Relaxed structures: P63/mmc Ti3AlC2(0001) on Fm-3m CaS(100)

12 cells of Ti3AlC2(0001) on 6 of CaS(100), with [11-20] along [01-3]; the film is strained by +3.0% and −3.8% in the plane and +0.5% along its normal. The learned potential PET-MAD placed the film on the substrate, for up to three pairs of terminations. DFT then relaxed up to 6 Å on each side of the interface, with the rest of the substrate held and the rest of the film rigid, and the same atoms of each slab alone.

The interface (24 Al, 48 C, 42 Ca, 42 S and 72 Ti atoms), relaxed in r2SCAN+rVV10:
228
Lattice="4.0193 8.0386 0 -8.0386 8.0386 0 0 0 50.4" pbc="T T F"
S -2.006 2.008 7.159
Ca -4.016 4.017 7.241
Ca 0.003 4.017 7.241
S -6.026 6.027 7.159
S -2.006 6.027 7.159
S 2.013 6.027 7.159
Ca -8.035 8.036 7.241
Ca -4.016 8.036 7.241
Ca 0.003 8.036 7.241
S -6.026 10.046 7.159
S -2.006 10.046 7.159
Ca -4.016 12.055 7.241
S 0 -0.001 10.034
Ca -2.007 2.009 9.999
S -4.019 4.019 10.034
S 0 4.019 10.034
Ca -6.027 6.028 9.999
Ca -2.007 6.028 9.999
Ca 2.012 6.028 9.999
S -4.019 8.038 10.034
S 0 8.038 10.034
Ca -6.027 10.047 9.999
Ca -2.007 10.047 9.999
S -4.019 12.057 10.034
Ca 0 0 12.857
S -2.01 2.01 12.857
Ca -4.019 4.019 12.857
Ca 0 4.019 12.857
S -6.029 6.029 12.857
S -2.01 6.029 12.857
S 2.01 6.029 12.857
Ca -4.019 8.039 12.857
Ca 0 8.039 12.857
S -6.029 10.048 12.857
S -2.01 10.048 12.857
Ca -4.019 12.058 12.857
S 0 0 15.699
Ca -2.01 2.01 15.699
S -4.019 4.019 15.699
S 0 4.019 15.699
Ca -6.029 6.029 15.699
Ca -2.01 6.029 15.699
Ca 2.01 6.029 15.699
S -4.019 8.039 15.699
S 0 8.039 15.699
Ca -6.029 10.048 15.699
Ca -2.01 10.048 15.699
S -4.019 12.058 15.699
Ca 0 0 18.541
S -2.01 2.01 18.541
Ca -4.019 4.019 18.541
Ca 0 4.019 18.541
S -6.029 6.029 18.541
S -2.01 6.029 18.541
S 2.01 6.029 18.541
Ca -4.019 8.039 18.541
Ca 0 8.039 18.541
S -6.029 10.048 18.541
S -2.01 10.048 18.541
Ca -4.019 12.058 18.541
Ca -6.024 10.082 21.306
Ca -2.004 10.082 21.314
S -4.003 12.061 21.34
S -3.996 4.001 21.384
S -0.02 4 21.39
Ca -2.013 6.038 21.407
Ca -5.997 6.054 21.393
Ca 2.002 6.051 21.366
S -8.004 8.08 21.364
S -3.995 8.101 21.383
S -0.037 8.068 21.374
Ca 2.02 10.028 21.4
Ca -3.977 4.003 24.145
S 1.973 6.048 24.097
Ca -0.023 7.975 24.133
Ca -4.016 8.133 24.135
Ca -4 12.308 24.067
Ca -3.989 15.946 24.13
Ca 0.004 4.049 24.157
S -5.91 6.087 24.226
S -2.058 6.048 24.528
S 2.04 9.946 24.667
S -2.12 10.24 24.871
S -5.864 10.258 24.945
Ti 2.333 6.038 26.829
Ti -3.699 6.032 26.903
Ti -0.68 6.054 26.923
Ti -2.346 8.707 26.945
Ti -2.723 14.094 26.87
Ti -0.382 0.718 27.02
Ti -2.03 3.333 26.958
Ti 1.006 3.343 27.007
Ti -5.406 8.719 26.974
Ti 0.683 8.761 27.004
Ti -4.032 11.34 26.957
Ti -1.032 11.375 26.998
C -3.569 4.269 28.002
C -0.564 4.275 28
C -5.254 6.919 27.959
C -2.232 6.923 27.979
C 0.796 6.948 27.96
C -6.928 9.62 28.046
C -3.907 9.598 28.001
C -0.893 9.614 28.026
C -5.574 12.309 27.974
C -2.577 12.305 27.966
C -4.255 14.984 27.971
C 2.119 9.637 28.07
Ti -0.445 2.496 29.337
Ti -5.139 5.158 29.3
Ti -2.119 5.153 29.3
Ti 0.896 5.165 29.302
Ti -6.818 7.818 29.316
Ti -3.799 7.822 29.31
Ti -0.779 7.828 29.318
Ti 2.235 7.817 29.32
Ti -5.461 10.515 29.329
Ti -2.461 10.509 29.322
Ti 0.553 10.531 29.333
Ti -4.13 13.198 29.29
C -0.333 0.692 30.603
C -2.009 3.377 30.608
C 1.01 3.377 30.602
C 2.349 6.049 30.59
C -3.684 6.051 30.591
C -0.665 6.053 30.593
C -5.357 8.727 30.594
C -2.344 8.727 30.591
C 0.671 8.73 30.6
C -4.016 11.412 30.596
C -1.008 11.412 30.601
C -2.678 14.087 30.587
Ti -3.555 4.274 31.678
Ti -0.54 4.274 31.678
Ti -5.229 6.953 31.678
Ti -2.215 6.953 31.678
Ti 0.799 6.953 31.678
Ti -6.904 9.633 31.678
Ti -3.89 9.633 31.678
Ti -0.875 9.633 31.678
Ti 2.139 9.633 31.678
Ti -5.564 12.312 31.678
Ti -2.55 12.312 31.678
Ti -4.225 14.992 31.678
Al -0.416 2.493 33.967
Al -5.105 5.173 33.967
Al -2.091 5.173 33.967
Al 0.924 5.173 33.967
Al -6.78 7.852 33.967
Al -3.766 7.852 33.967
Al -0.751 7.852 33.967
Al 2.263 7.852 33.967
Al -5.44 10.532 33.967
Al -2.426 10.532 33.967
Al 0.589 10.532 33.967
Al -4.101 13.211 33.967
Ti -3.553 4.275 36.258
Ti -0.539 4.275 36.258
Ti -5.228 6.954 36.258
Ti -2.213 6.954 36.258
Ti 0.801 6.954 36.258
Ti -6.902 9.634 36.258
Ti -3.888 9.634 36.258
Ti -0.873 9.634 36.258
Ti 2.141 9.634 36.258
Ti -5.563 12.313 36.258
Ti -2.548 12.313 36.258
Ti -4.223 14.993 36.258
C -0.329 0.695 37.341
C -2.004 3.374 37.341
C 1.01 3.374 37.341
C -3.679 6.054 37.341
C -0.664 6.054 37.341
C 2.35 6.054 37.341
C -5.353 8.733 37.341
C -2.339 8.733 37.341
C 0.675 8.733 37.341
C -4.014 11.413 37.341
C -0.999 11.413 37.341
C -2.674 14.092 37.341
Ti -0.448 2.479 38.633
Ti -5.137 5.159 38.633
Ti -2.123 5.159 38.633
Ti 0.892 5.159 38.633
Ti -6.812 7.838 38.633
Ti -3.797 7.838 38.633
Ti -0.783 7.838 38.633
Ti 2.232 7.838 38.633
Ti -5.472 10.518 38.633
Ti -2.458 10.518 38.633
Ti 0.557 10.518 38.633
Ti -4.132 13.197 38.633
C -3.575 4.262 39.921
C -0.561 4.262 39.921
C -5.25 6.942 39.921
C -2.235 6.942 39.921
C 0.779 6.942 39.921
C -6.925 9.621 39.921
C -3.91 9.621 39.921
C -0.896 9.621 39.921
C 2.119 9.621 39.921
C -5.585 12.301 39.921
C -2.57 12.301 39.921
C -4.245 14.98 39.921
Ti -0.35 0.684 41.009
Ti -2.025 3.363 41.009
Ti 0.989 3.363 41.009
Ti -3.7 6.043 41.009
Ti -0.685 6.043 41.009
Ti 2.329 6.043 41.009
Ti -5.374 8.722 41.009
Ti -2.36 8.722 41.009
Ti 0.654 8.722 41.009
Ti -4.035 11.402 41.009
Ti -1.02 11.402 41.009
Ti -2.695 14.081 41.009
Al -0.5 2.452 43.253
Al -2.175 5.131 43.253
Al 0.84 5.131 43.253
Al -6.864 7.811 43.253
Al -3.85 7.811 43.253
Al -0.835 7.811 43.253
Al 2.179 7.811 43.253
Al -5.524 10.491 43.253
Al -2.51 10.491 43.253
Al 0.505 10.49 43.253
Al -4.185 13.17 43.253
Al -1.17 13.17 43.253

The strained slab of P63/mmc Ti3AlC2(0001) alone (24 Al, 48 C and 72 Ti atoms), relaxed in r2SCAN+rVV10:
144
Lattice="4.0193 8.0386 0 -8.0386 8.0386 0 0 0 30.24" pbc="T T F"
Ti -0.325 0.73 6.98
Ti -2 3.41 6.981
Ti 1.015 3.41 6.981
Ti -3.675 6.089 6.981
Ti -0.66 6.089 6.981
Ti 2.354 6.089 6.981
Ti -5.349 8.769 6.981
Ti -2.335 8.769 6.981
Ti 0.68 8.769 6.98
Ti -4.009 11.448 6.981
Ti -0.995 11.448 6.98
Ti -2.67 14.128 6.981
C -3.546 4.314 8.011
C -0.531 4.314 8.011
C -5.22 6.994 8.011
C -2.206 6.994 8.011
C 0.809 6.993 8.011
C -6.895 9.673 8.011
C -3.881 9.673 8.011
C -0.866 9.673 8.011
C 2.148 9.673 8.011
C -5.555 12.353 8.011
C -2.541 12.352 8.011
C -4.216 15.032 8.011
Ti -0.418 2.53 9.34
Ti -5.108 5.209 9.34
Ti -2.093 5.209 9.34
Ti 0.922 5.209 9.34
Ti -6.782 7.889 9.34
Ti -3.768 7.889 9.34
Ti -0.753 7.889 9.34
Ti 2.261 7.889 9.34
Ti -5.442 10.568 9.34
Ti -2.428 10.568 9.34
Ti 0.587 10.568 9.34
Ti -4.103 13.248 9.34
C -0.304 0.745 10.622
C -1.979 3.425 10.622
C 1.036 3.425 10.622
C -3.653 6.104 10.622
C -0.639 6.104 10.622
C 2.376 6.104 10.622
C -5.328 8.784 10.622
C -2.314 8.784 10.622
C 0.701 8.784 10.622
C -3.988 11.463 10.622
C -0.974 11.463 10.622
C -2.649 14.143 10.622
Ti -3.526 4.327 11.7
Ti -0.511 4.327 11.7
Ti -5.2 7.006 11.7
Ti -2.186 7.006 11.7
Ti 0.829 7.006 11.7
Ti -6.875 9.686 11.7
Ti -3.86 9.686 11.7
Ti -0.846 9.686 11.7
Ti 2.168 9.686 11.7
Ti -5.535 12.365 11.7
Ti -2.521 12.365 11.7
Ti -4.196 15.045 11.7
Al -0.387 2.546 13.989
Al -5.076 5.226 13.989
Al -2.062 5.226 13.989
Al 0.953 5.225 13.989
Al -6.751 7.905 13.989
Al -3.736 7.905 13.989
Al -0.722 7.905 13.989
Al 2.292 7.905 13.989
Al -5.411 10.585 13.989
Al -2.397 10.585 13.989
Al 0.618 10.585 13.989
Al -4.071 13.264 13.989
Ti -3.524 4.327 16.28
Ti -0.509 4.327 16.28
Ti -5.199 7.007 16.28
Ti -2.184 7.007 16.28
Ti 0.83 7.007 16.28
Ti -6.873 9.687 16.28
Ti -3.859 9.687 16.28
Ti -0.844 9.687 16.28
Ti 2.17 9.686 16.28
Ti -5.534 12.366 16.28
Ti -2.519 12.366 16.28
Ti -4.194 15.046 16.28
C -0.3 0.747 17.363
C -1.975 3.427 17.363
C 1.04 3.427 17.363
C -3.65 6.106 17.363
C -0.635 6.106 17.363
C 2.379 6.106 17.363
C -5.324 8.786 17.363
C -2.31 8.786 17.363
C 0.705 8.786 17.363
C -3.985 11.466 17.363
C -0.97 11.465 17.363
C -2.645 14.145 17.363
Ti -0.419 2.532 18.655
Ti -5.108 5.212 18.655
Ti -2.093 5.212 18.655
Ti 0.921 5.212 18.655
Ti -6.783 7.891 18.655
Ti -3.768 7.891 18.655
Ti -0.754 7.891 18.655
Ti 2.261 7.891 18.655
Ti -5.443 10.571 18.655
Ti -2.428 10.571 18.655
Ti 0.586 10.571 18.655
Ti -4.103 13.25 18.655
C -3.546 4.315 19.943
C -0.531 4.315 19.943
C -5.221 6.995 19.943
C -2.206 6.995 19.943
C 0.808 6.994 19.943
C -6.895 9.674 19.943
C -3.881 9.674 19.943
C -0.867 9.674 19.943
C 2.148 9.674 19.943
C -5.556 12.354 19.943
C -2.541 12.354 19.943
C -4.216 15.033 19.943
Ti -0.321 0.736 21.031
Ti -1.996 3.416 21.031
Ti 1.019 3.416 21.031
Ti -3.671 6.096 21.031
Ti -0.656 6.096 21.031
Ti 2.358 6.095 21.031
Ti -5.345 8.775 21.031
Ti -2.331 8.775 21.031
Ti 0.684 8.775 21.031
Ti -4.005 11.454 21.031
Ti -0.991 11.454 21.031
Ti -2.666 14.134 21.031
Al -0.471 2.505 23.275
Al -5.16 5.184 23.275
Al -2.146 5.184 23.275
Al 0.869 5.184 23.275
Al -6.835 7.864 23.275
Al -3.82 7.864 23.275
Al -0.806 7.864 23.275
Al 2.209 7.864 23.275
Al -5.495 10.543 23.275
Al -2.481 10.543 23.275
Al 0.534 10.543 23.275
Al -4.155 13.223 23.275

The interface (24 Al, 48 C, 42 Ca, 42 S and 72 Ti atoms), relaxed in r2SCAN+rVV10:
228
Lattice="4.0193 8.0386 0 -8.0386 8.0386 0 0 0 50.4" pbc="T T F"
S -2.006 2.008 7.12
S -6.026 6.027 7.12
S -2.006 6.027 7.12
S 2.013 6.027 7.12
S -6.026 10.046 7.12
S -2.006 10.046 7.12
Ca -4.016 4.017 7.202
Ca 0.003 4.017 7.202
Ca -8.035 8.036 7.202
Ca -4.016 8.036 7.202
Ca 0.003 8.036 7.202
Ca -4.016 12.055 7.202
S 0 -0.001 9.995
Ca -2.007 2.009 9.96
S -4.019 4.019 9.995
S 0 4.019 9.995
Ca -6.027 6.028 9.96
Ca -2.007 6.028 9.96
Ca 2.012 6.028 9.96
S -4.019 8.038 9.995
S 0 8.038 9.995
Ca -6.027 10.047 9.96
Ca -2.007 10.047 9.96
S -4.019 12.057 9.995
Ca 0 0 12.818
S -2.01 2.01 12.818
Ca -4.019 4.019 12.818
Ca 0 4.019 12.818
S -6.029 6.029 12.818
S -2.01 6.029 12.818
S 2.01 6.029 12.818
Ca -4.019 8.039 12.818
Ca 0 8.039 12.818
S -6.029 10.048 12.818
S -2.01 10.048 12.818
Ca -4.019 12.058 12.818
S 0 0 15.66
Ca -2.01 2.01 15.66
S -4.019 4.019 15.66
S 0 4.019 15.66
Ca -6.029 6.029 15.66
Ca -2.01 6.029 15.66
Ca 2.01 6.029 15.66
S -4.019 8.039 15.66
S 0 8.039 15.66
Ca -6.029 10.048 15.66
Ca -2.01 10.048 15.66
S -4.019 12.058 15.66
Ca 0 0 18.502
S -2.01 2.01 18.502
Ca -4.019 4.019 18.502
Ca 0 4.019 18.502
S -6.029 6.029 18.502
S -2.01 6.029 18.502
S 2.01 6.029 18.502
Ca -4.019 8.039 18.502
Ca 0 8.039 18.502
S -6.029 10.048 18.502
S -2.01 10.048 18.502
Ca -4.019 12.058 18.502
S -0.037 4.04 21.333
Ca 2.025 6.032 21.287
Ca -6.011 6.053 21.345
Ca -2.02 6.052 21.342
S -8.022 8.048 21.293
S -0.001 8.037 21.316
S -4.008 8.053 21.319
Ca -1.99 10.044 21.331
Ca 2.015 10.04 21.342
Ca -6.024 10.072 21.293
S -3.968 12.067 21.325
S -4.007 4.03 21.351
S 2.06 6.061 24.016
S -6.037 10.091 24.021
Ca 0.067 4.052 24.144
Ca 0.052 8 24.122
Ca -8.017 8.055 24.089
Ca -4.035 8.131 24.137
Ca -4.05 12.072 24.137
Ca -3.995 4.033 24.153
S -1.914 9.997 24.205
S -5.971 6.093 24.288
S -2.084 6.123 24.306
S 2.009 10 24.259
Al -1.701 9.635 26.788
Al -2.58 6.303 26.896
Al -5.809 6.556 26.914
Al 1.654 9.422 26.899
Al 0.404 6.439 27.12
Al -7.407 9.14 27.124
Al -4.494 9.344 27.106
Al -4.729 14.565 27.12
Al -0.924 3.937 27.176
Al 1.933 3.959 27.158
Al -0.032 11.937 27.182
Al -3.239 12.034 27.196
Ti -2.889 8.367 29.232
Ti 0.121 8.369 29.211
Ti -2.533 3.002 29.29
Ti 0.476 2.981 29.33
Ti -4.221 5.685 29.256
Ti -1.195 5.674 29.296
Ti 1.819 5.669 29.324
Ti -5.908 8.366 29.292
Ti 3.128 8.36 29.299
Ti -4.579 11.039 29.345
Ti -1.567 11.055 29.279
Ti -3.216 13.735 29.311
C -1.332 7.476 30.341
C -1.001 2.094 30.397
C -2.677 4.786 30.378
C 0.342 4.78 30.41
C -7.369 7.468 30.399
C -4.338 7.466 30.354
C 1.66 7.473 30.374
C -6.026 10.126 30.417
C -3.01 10.13 30.382
C 0 10.136 30.351
C -4.673 12.827 30.418
C -1.658 12.826 30.378
Ti -1.45 9.244 31.648
Ti 0.558 1.199 31.678
Ti -1.116 3.888 31.675
Ti 1.9 3.888 31.687
Ti -5.795 6.569 31.666
Ti -2.787 6.572 31.653
Ti 0.221 6.575 31.663
Ti 3.24 6.57 31.678
Ti -4.456 9.235 31.669
Ti 1.553 9.245 31.659
Ti -3.117 11.925 31.675
Ti -0.108 11.926 31.659
C -2.567 2.991 32.965
C 0.448 2.991 32.965
C -4.242 5.671 32.965
C -1.227 5.671 32.965
C 1.787 5.671 32.965
C -5.916 8.35 32.965
C -2.902 8.35 32.965
C 0.113 8.35 32.965
C 3.127 8.35 32.965
C -4.577 11.03 32.965
C -1.562 11.03 32.965
C -3.237 13.709 32.965
Ti -1.016 2.092 34.047
Ti -2.691 4.772 34.047
Ti 0.324 4.772 34.047
Ti -7.38 7.451 34.047
Ti -4.366 7.451 34.047
Ti -1.351 7.451 34.047
Ti 1.663 7.451 34.047
Ti -6.04 10.131 34.047
Ti -3.026 10.131 34.047
Ti -0.011 10.131 34.047
Ti -4.7 12.81 34.047
Ti -1.686 12.81 34.047
Al 0.536 1.194 36.338
Al -1.139 3.873 36.338
Al 1.876 3.873 36.338
Al -5.828 6.553 36.338
Al -2.814 6.553 36.338
Al 0.201 6.553 36.338
Al 3.215 6.553 36.338
Al -4.488 9.233 36.338
Al -1.474 9.233 36.338
Al 1.541 9.233 36.338
Al -3.149 11.912 36.338
Al -0.134 11.912 36.338
Ti -1.016 2.091 38.628
Ti -2.691 4.771 38.628
Ti 0.323 4.771 38.628
Ti -7.38 7.45 38.628
Ti -4.366 7.45 38.628
Ti -1.351 7.45 38.628
Ti 1.663 7.45 38.628
Ti -6.041 10.13 38.628
Ti -3.026 10.13 38.628
Ti -0.012 10.13 38.628
Ti -4.701 12.809 38.628
Ti -1.686 12.809 38.628
C -2.564 2.992 39.705
C 0.45 2.992 39.705
C -4.239 5.672 39.705
C -1.225 5.672 39.705
C 1.79 5.672 39.705
C -5.914 8.351 39.705
C -2.899 8.351 39.705
C 0.115 8.351 39.705
C 3.13 8.351 39.705
C -4.574 11.031 39.705
C -1.56 11.031 39.705
C -3.234 13.71 39.705
Ti 0.566 1.21 40.99
Ti -1.109 3.889 40.99
Ti 1.905 3.889 40.99
Ti -5.798 6.569 40.99
Ti -2.784 6.569 40.99
Ti 0.231 6.569 40.99
Ti 3.245 6.569 40.99
Ti -4.458 9.248 40.99
Ti -1.444 9.248 40.99
Ti 1.571 9.248 40.99
Ti -3.119 11.928 40.99
Ti -0.104 11.928 40.99
C -0.991 2.106 42.312
C -2.666 4.785 42.312
C 0.348 4.785 42.312
C -7.355 7.465 42.312
C -4.341 7.465 42.312
C -1.326 7.465 42.312
C 1.688 7.465 42.312
C -6.015 10.144 42.312
C -3.001 10.144 42.312
C 0.014 10.144 42.312
C -4.676 12.824 42.312
C -1.661 12.824 42.312
Ti -2.537 3.007 43.362
Ti 0.478 3.007 43.362
Ti -4.211 5.687 43.362
Ti -1.197 5.687 43.362
Ti 1.817 5.687 43.362
Ti -5.886 8.367 43.362
Ti -2.872 8.367 43.362
Ti 0.143 8.367 43.362
Ti 3.157 8.367 43.362
Ti -4.546 11.046 43.362
Ti -1.532 11.046 43.362
Ti -3.207 13.726 43.362

The strained slab of P63/mmc Ti3AlC2(0001) alone (24 Al, 48 C and 72 Ti atoms), relaxed in r2SCAN+rVV10:
144
Lattice="4.0193 8.0386 0 -8.0386 8.0386 0 0 0 30.24" pbc="T T F"
Al 0.621 1.254 6.968
Al -1.054 3.933 6.968
Al 1.961 3.933 6.968
Al -5.743 6.613 6.968
Al -2.728 6.613 6.968
Al 0.286 6.613 6.968
Al 3.301 6.613 6.968
Al -4.403 9.292 6.968
Al -1.389 9.292 6.968
Al 1.626 9.292 6.968
Al -3.063 11.972 6.968
Al -0.049 11.972 6.968
Ti -2.537 3.022 9.202
Ti 0.477 3.022 9.202
Ti -4.212 5.702 9.202
Ti -1.197 5.702 9.202
Ti 1.817 5.702 9.202
Ti -5.887 8.381 9.202
Ti -2.872 8.381 9.202
Ti 0.142 8.381 9.202
Ti 3.157 8.381 9.202
Ti -4.547 11.061 9.202
Ti -1.532 11.061 9.202
Ti -3.207 13.74 9.202
C -0.985 2.124 10.298
C -2.66 4.803 10.298
C 0.354 4.803 10.298
C -7.349 7.483 10.298
C -4.335 7.483 10.298
C -1.321 7.483 10.298
C 1.694 7.483 10.298
C -6.01 10.162 10.298
C -2.995 10.162 10.298
C 0.019 10.162 10.298
C -4.67 12.842 10.298
C -1.655 12.842 10.298
Ti 0.573 1.227 11.581
Ti -1.101 3.907 11.581
Ti 1.913 3.907 11.581
Ti -5.791 6.586 11.581
Ti -2.776 6.586 11.581
Ti 0.238 6.586 11.581
Ti 3.253 6.586 11.581
Ti -4.451 9.266 11.581
Ti -1.436 9.266 11.581
Ti 1.578 9.266 11.581
Ti -3.111 11.945 11.581
Ti -0.096 11.945 11.581
C -2.554 3.011 12.878
C 0.46 3.011 12.878
C -4.229 5.691 12.878
C -1.215 5.691 12.878
C 1.8 5.691 12.878
C -5.904 8.37 12.878
C -2.889 8.37 12.878
C 0.125 8.37 12.878
C 3.14 8.37 12.878
C -4.564 11.05 12.878
C -1.55 11.05 12.878
C -3.224 13.729 12.878
Ti -1.004 2.112 13.959
Ti -2.678 4.792 13.959
Ti 0.336 4.792 13.959
Ti -7.367 7.471 13.959
Ti -4.353 7.471 13.959
Ti -1.339 7.471 13.959
Ti 1.676 7.471 13.959
Ti -6.028 10.151 13.959
Ti -3.013 10.151 13.959
Ti 0.001 10.151 13.959
Ti -4.688 12.83 13.959
Ti -1.674 12.83 13.959
Al 0.548 1.214 16.251
Al -1.126 3.893 16.251
Al 1.888 3.893 16.251
Al -5.816 6.573 16.251
Al -2.801 6.573 16.251
Al 0.213 6.573 16.251
Al 3.228 6.573 16.251
Al -4.476 9.252 16.251
Al -1.461 9.252 16.251
Al 1.553 9.252 16.251
Al -3.136 11.932 16.251
Al -0.122 11.932 16.251
Ti -1.004 2.111 18.541
Ti -2.679 4.791 18.541
Ti 0.336 4.791 18.541
Ti -7.368 7.47 18.541
Ti -4.353 7.47 18.541
Ti -1.339 7.47 18.541
Ti 1.676 7.47 18.541
Ti -6.028 10.15 18.541
Ti -3.014 10.15 18.541
Ti 0.001 10.15 18.541
Ti -4.688 12.829 18.541
Ti -1.674 12.829 18.541
C -2.552 3.012 19.618
C 0.463 3.012 19.618
C -4.227 5.692 19.618
C -1.212 5.692 19.618
C 1.802 5.692 19.618
C -5.901 8.371 19.618
C -2.887 8.371 19.618
C 0.128 8.371 19.618
C 3.142 8.371 19.618
C -4.561 11.051 19.618
C -1.547 11.051 19.618
C -3.222 13.73 19.618
Ti 0.578 1.229 20.902
Ti -1.096 3.909 20.902
Ti 1.918 3.909 20.902
Ti -5.786 6.588 20.902
Ti -2.771 6.588 20.902
Ti 0.243 6.588 20.902
Ti 3.258 6.588 20.902
Ti -4.446 9.268 20.902
Ti -1.431 9.268 20.902
Ti 1.583 9.268 20.902
Ti -3.106 11.947 20.902
Ti -0.092 11.947 20.902
C -0.979 2.125 22.224
C -2.654 4.805 22.224
C 0.361 4.805 22.224
C -7.343 7.484 22.224
C -4.328 7.484 22.224
C -1.314 7.484 22.224
C 1.701 7.484 22.224
C -6.003 10.164 22.224
C -2.989 10.164 22.224
C 0.026 10.164 22.224
C -4.663 12.843 22.224
C -1.649 12.843 22.224
Ti -2.524 3.027 23.275
Ti 0.49 3.027 23.275
Ti -4.199 5.707 23.275
Ti -1.184 5.707 23.275
Ti 1.83 5.707 23.275
Ti -5.874 8.386 23.275
Ti -2.859 8.386 23.275
Ti 0.155 8.386 23.275
Ti 3.17 8.386 23.275
Ti -4.534 11.066 23.275
Ti -1.519 11.066 23.275
Ti -3.194 13.745 23.275
